Relaxed surfaces of La2NiOsO6 (P21/c)

Miller indices refer to the conventional cell with roughly a = 5.6 Å, b = 5.6 Å, c = 9.7 Å, beta = 125.3°. A slab's termination, or an adsorbate's site, needn't be the most stable one. Unless it was free, the lattice is the bulk crystal's, which may come from another functional.

A (21-1) slab (20 La, 10 Ni, 60 O and 10 Os atoms, net moment 2 μB), relaxed in r2SCAN with the first 39 atoms held:
100
Lattice="9.6582 0 0 3.2134 10.6992 0 0 0 28.1022" pbc="T T F"
O 4.118 2.204 11.823
La 4.654 4.582 11.995
O 8.416 1.618 12.058
O 6.08 6.958 12.057
O 9.633 4.125 12.228
O 11.254 9.457 12.218
Ni 0 0 12.412
Ni 1.607 5.35 12.412
O 1.618 1.242 12.607
O 3.239 6.575 12.597
O 6.791 3.741 12.767
La 8.217 6.117 12.83
O 4.455 9.081 12.767
O 8.754 8.495 13.001
La 6.246 1.207 13.101
O 2.605 3.856 13.446
Os 3.219 1.936 13.609
Os 4.826 7.286 13.609
O 3.834 0.017 13.772
La 9.851 2.666 14.117
O 10.557 6.077 14.217
La 11.093 8.455 14.388
O 9.306 0.132 14.451
O 5.197 5.491 14.451
O 4.821 2.631 14.611
O 6.414 7.998 14.622
Ni 6.439 3.873 14.806
Ni 8.046 9.223 14.806
O 8.057 5.115 15.001
O 9.678 10.448 14.99
O 7.681 2.254 15.161
O 3.572 7.614 15.161
La 4.998 9.99 15.224
O 2.321 1.669 15.395
La 3.027 5.079 15.495
O 9.044 7.729 15.84
Os 8.052 0.46 16.003
Os 9.658 5.809 16.003
O 10.273 3.89 16.165
O 1.66 3.948 8.265
O 5.724 7.972 8.656
O 2.279 6.45 8.808
Os 3.189 4.744 9.049
O 3.956 3.003 9.101
Os 5.214 9.577 9.212
La 9.812 5.457 9.327
O 10.74 9.015 9.62
O 9.226 2.991 9.672
La 7.938 0.688 9.775
O 3.16 0.314 9.887
O 4.638 5.774 9.956
Ni 6.399 6.719 10.009
Ni 4.78 1.574 10.109
O 3.708 10.63 10.099
La 1.744 2.177 10.281
O 6.508 2.489 10.277
O 7.696 5.221 10.447
O 8.089 8.017 10.372
La 3.089 7.861 10.546
O 2.321 4.544 10.731
O 9.037 10.607 11.049
Os 8.016 3.394 11.189
Os 9.674 8.725 11.18
O 10.33 6.833 11.325
La 6.655 9.486 11.797
La 6.653 6.559 16.467
O 7.247 9.925 16.566
La 4.637 1.514 16.709
O 6.113 4.005 16.858
O 11.598 9.396 16.903
O 9.632 1.174 17.036
O 11.261 6.497 16.992
Ni 1.593 2.415 17.22
Ni 3.213 7.765 17.175
O 3.299 3.61 17.437
O 4.815 9.002 17.421
O 6.843 1.02 17.495
La 8.202 3.13 17.546
O 4.493 6.132 17.572
O 8.741 5.433 17.747
O 2.586 0.911 18.223
La 9.717 8.658 18.435
Os 6.427 9.69 18.424
Os 4.879 4.327 18.466
O 7.032 7.721 18.557
La 3.243 10.338 18.938
O 0.964 3.049 19.121
La 11.177 5.431 19.083
O 2.782 7.848 19.147
O 5.089 2.396 19.173
Ni 6.236 0.818 19.341
O 6.379 5.059 19.445
Ni 7.941 6.162 19.368
O 7.977 10.251 19.378
La 4.885 7.222 19.734
O 10.796 10.306 19.764
O 9.601 6.87 19.898
La 2.982 2.254 20.011
O 3.547 4.636 20.026
O 5.203 9.565 20.075

A (210) slab (20 La, 10 Ni, 60 O and 10 Os atoms, net moment 2 μB), relaxed in r2SCAN with the first 38 atoms held:
100
Lattice="9.6802 0 0 3.2622 12.0569 0 0 0 26.2762" pbc="T T F"
O 6.743 2.279 11.335
O 10.084 7.148 11.295
O 9.035 0.48 11.488
La 1.587 1.833 11.62
O 4.195 0.894 11.659
Ni 9.68 5.158 11.697
O 5.486 9.421 11.735
Os 6.471 11.186 11.697
La 8.093 8.482 11.774
O 10.326 9.835 11.906
O 9.276 3.167 12.098
O 2.937 8.037 12.058
O 4.436 3.712 12.323
O 1.903 4.88 12.404
La 3.253 10.476 12.593
Os 8.049 1.708 12.757
Ni 4.84 7.736 12.757
La 6.427 4.997 12.92
O 7.777 10.593 13.109
O 5.244 11.761 13.191
O 6.822 0.249 13.415
O 6.743 7.436 13.455
O 9.035 5.637 13.608
La 11.267 6.991 13.739
Os 3.209 4.287 13.816
O 4.195 6.052 13.778
Ni 9.68 10.315 13.816
La 4.831 1.583 13.893
O 2.223 2.522 13.855
O 7.063 2.936 14.025
O 9.355 1.137 14.178
O 9.276 8.325 14.218
O 4.436 8.87 14.442
O 11.583 10.038 14.524
La 9.671 3.577 14.712
Ni 1.578 0.837 14.876
Os 8.049 6.866 14.876
La 6.427 10.154 15.039
O 1.734 1.883 7.369
O 6.347 10.032 8.024
O 7.734 5.246 8.277
La 3.31 0.288 8.419
O 5.051 6.64 8.519
Os 1.487 3.09 8.645
La 9.607 6.559 8.818
Ni 7.944 9.421 8.812
O 8.092 0.839 9.013
O 5.159 1.22 9.111
O 9.862 9.008 9.284
O 2.356 7.348 9.38
La 4.879 8.792 9.377
La 8.015 3.114 9.514
O 7.456 7.684 9.544
Os 6.449 5.934 9.561
O 5.58 4.235 9.727
Ni 12.787 11.976 9.68
O 10.376 4.619 9.751
O 2.862 3.034 10.031
O 2.852 10.023 10.089
O 5.104 11.798 10.244
O 7.754 10.614 10.291
La 3.348 5.379 10.458
Ni 4.817 2.535 10.599
Os 11.254 8.607 10.61
La 9.779 11.991 10.564
O 7.814 5.378 10.972
O 5.309 6.626 11.107
O 1.863 4.955 15.142
O 4.448 3.724 15.28
O 3.486 0.441 15.591
O 6.894 5.401 15.579
O 8.899 10.825 15.68
Ni 6.425 3.357 15.931
Os 3.221 9.408 15.892
O 4.169 11.226 15.869
La 7.857 0.25 15.953
O 2.268 7.712 16.001
O 7.313 8.248 16.097
O 5.832 1.431 16.27
O 9.346 6.399 16.411
La 4.741 6.311 16.47
O 8.335 2.961 16.61
La 9.726 8.859 16.615
Ni 11.186 5.65 16.931
Os 4.74 0.049 17.234
O 11.675 10.157 17.207
O 4.51 8.914 17.273
La 3.74 3.039 17.54
O 6.74 10.6 17.576
Os 9.902 2.428 17.745
O 5.798 4.078 17.662
O 3.204 5.253 17.664
Ni 6.404 8.612 17.757
O 9.11 0.683 17.933
O 10.262 4.285 17.936
La 7.813 5.125 17.932
La 4.518 11.411 18.156
O 6.42 6.868 18.274
O 1.84 1.685 18.459
O 4.927 0.705 18.798

A (210) slab (20 La, 10 Ni, 60 O and 10 Os atoms, net moment 4.2 μB), relaxed in r2SCAN with the first 36 atoms held:
100
Lattice="9.6802 0 0 3.2622 12.0569 0 0 0 27.1043" pbc="T T F"
La 8.093 3.324 11.51
O 10.326 4.678 11.642
O 2.937 2.879 11.794
O 2.858 10.066 11.834
O 7.698 10.611 12.058
O 5.165 11.78 12.14
La 3.253 5.319 12.329
Ni 4.84 2.579 12.493
Os 11.311 8.607 12.493
La 9.689 11.896 12.656
O 7.777 5.435 12.845
O 5.244 6.603 12.927
O 6.743 2.279 13.191
O 10.084 7.148 13.151
O 9.035 0.48 13.344
O 4.195 0.894 13.514
La 1.587 1.833 13.475
Ni 9.68 5.158 13.552
La 8.093 8.482 13.629
O 5.486 9.421 13.59
Os 6.471 11.186 13.552
O 10.326 9.835 13.761
O 2.937 8.037 13.914
O 9.276 3.167 13.954
O 4.436 3.712 14.178
O 1.903 4.88 14.26
La 3.253 10.476 14.448
Os 8.049 1.708 14.612
Ni 4.84 7.736 14.612
La 6.427 4.997 14.775
O 7.777 10.593 14.964
O 5.244 11.761 15.046
O 6.822 0.249 15.27
O 6.743 7.436 15.31
O 9.035 5.637 15.463
La 11.267 6.991 15.595
O 7.902 0.172 8.088
O 5.104 1.385 8.188
O 3.336 8.367 8.256
La 9.809 1.568 8.557
O 10.265 4.094 8.739
Os 4.56 9.669 8.717
Ni 8.483 4.127 8.839
O 2.598 2.182 9.104
O 7.261 2.676 9.235
Os 6.51 0.818 9.273
La 4.777 3.474 9.283
O 4.17 11.505 9.297
Ni 3.34 6.827 9.413
O 8.982 11.089 9.45
La 11.432 10.247 9.479
O 6.279 9.891 9.638
O 2.98 4.932 9.806
O 7.734 5.442 9.989
O 5.197 6.604 10.013
La 3.348 0.168 10.152
Os 1.658 3.468 10.287
Ni 8.101 9.569 10.438
O 7.852 0.247 10.748
La 9.646 6.664 10.705
O 5.285 1.459 10.802
O 10.057 1.96 10.891
O 9.991 9.076 10.956
O 2.55 7.378 11.164
O 5.497 4.238 11.434
Os 6.447 6.033 11.383
O 7.496 7.809 11.364
La 4.953 8.679 11.451
Ni 3.289 12.047 11.468
O 4.149 6.051 15.632
O 2.217 2.551 15.718
Os 3.246 4.247 15.669
Ni 9.665 10.267 15.68
O 7.32 3.11 15.839
La 4.733 1.292 16.116
O 9.332 1.297 16.115
O 9.277 8.265 16.074
O 4.47 8.886 16.268
O 11.553 9.979 16.312
La 9.738 3.743 16.523
Ni 1.526 0.714 16.653
Os 8.04 6.835 16.779
O 2.02 4.956 16.944
O 4.495 3.64 16.963
La 6.455 10.178 17.146
O 6.697 5.421 17.309
O 3.237 0.357 17.439
Ni 6.356 3.484 17.493
O 9.03 10.638 17.561
O 3.888 11.349 17.642
La 7.779 0.04 17.716
La 4.854 6.895 17.816
O 2.42 7.74 17.811
Os 3.227 9.538 17.773
O 6.342 1.719 17.995
O 9.387 6.284 17.975
O 7.188 8.033 18.051
La 9.814 8.653 18.493
O 4.687 8.979 18.844
O 11.572 10.111 19.056

A (11-1) slab (12 La, 6 Ni, 36 O and 6 Os atoms, net moment 2 μB), relaxed in r2SCAN with the first 24 atoms held:
60
Lattice="7.886 0 0 -0.0077 7.9204 0 0 0 27.556" pbc="T T F"
O 5.896 3.571 11.762
O 4.335 5.88 11.769
O 7.559 5.933 11.816
O 1.949 7.548 11.78
La 1.962 1.74 13.15
La 1.985 5.632 13.218
O 4.274 0.336 13.439
O 7.498 0.29 13.385
O 3.62 3.521 13.377
O 0.396 3.567 13.431
La 5.901 6.145 13.599
La 5.931 2.116 13.666
O 5.937 4.229 15.036
O 0.327 5.844 15
O 3.551 5.897 15.047
O 1.998 0.286 15.054
Os 0.004 3.891 15.388
Ni 3.947 3.891 15.388
Ni 0 7.851 15.388
Os 3.943 7.851 15.388
O 4.342 1.885 15.729
O 1.957 3.554 15.74
O 5.896 7.497 15.723
O 7.567 1.938 15.776
O 1.918 2.868 8.044
La 1.755 4.787 8.911
La 2.043 1.023 9.296
O 3.971 7.608 9.305
O 7.35 4.209 9.418
O 0.158 7.404 9.378
O 4.288 4.268 9.467
La 5.869 6.153 9.747
La 5.876 2.338 9.754
O 0.305 1.873 10.97
O 5.951 0.371 11.137
O 3.54 1.971 11.057
O 1.975 4.298 11.139
Os 3.937 3.921 11.414
Ni 7.866 3.928 11.411
Os 7.861 7.846 11.398
Ni 3.964 7.853 11.386
La 2.008 1.752 17.332
O 4.143 4.103 17.281
O 7.44 4.194 17.305
La 1.972 5.611 17.254
O 3.664 7.513 17.385
La 5.696 5.805 17.499
O 0.654 7.615 17.487
La 5.847 2.129 17.563
O 0.008 1.739 18.873
O 1.917 3.845 18.915
O 3.793 1.888 19.033
Os 7.5 7.752 19.145
Ni 7.835 3.878 19.23
Ni 4.174 7.818 19.289
O 5.775 3.818 19.394
Os 3.84 3.872 19.439
O 3.815 5.814 19.357
O 7.766 5.961 19.386
O 5.946 0.2 19.968
